Relaxed surfaces of MgCdI4 (I-4)

Miller indices refer to the conventional cell with roughly a = 6.2 Å, c = 12.7 Å. A slab's termination, or an adsorbate's site, needn't be the most stable one. Unless it was free, the lattice is the bulk crystal's, which may come from another functional.

A (112) slab (5 Cd, 20 I and 5 Mg atoms), relaxed in r2SCAN+rVV10 with the first 14 atoms held:
30
Lattice="7.5585 0 0 0 8.8965 0 0 0 32.4692" pbc="T T F"
Mg 2.323 0 11.758
Cd 6.102 2.224 11.758
I 2.264 4.338 14.389
I 6.115 6.735 14.383
I 2.19 0.11 14.49
I 5.985 2.162 14.561
Mg 7.263 4.448 15.355
Cd 3.484 6.672 15.355
I 3.497 2.287 17.979
I 7.204 8.786 17.986
I 7.131 4.558 18.086
I 3.368 6.61 18.157
Mg 4.645 0 18.951
Cd 0.866 2.224 18.951
I 7.374 4.87 6.647
I 3.805 7.176 7.363
I 3.388 2.982 7.604
Mg 5.181 4.934 8.201
Cd 1.924 5.353 8.409
I 1.166 2.275 10.791
I 4.893 8.821 10.821
I 1.115 6.555 10.852
I 5.049 4.71 10.955
I 0.846 6.84 21.078
I 4.552 8.8 21.749
I 0.61 2.276 21.756
I 4.253 4.264 22.214
Cd 5.989 6.472 22.476
Mg 1.563 4.726 22.614
I 7.506 5.468 24.743
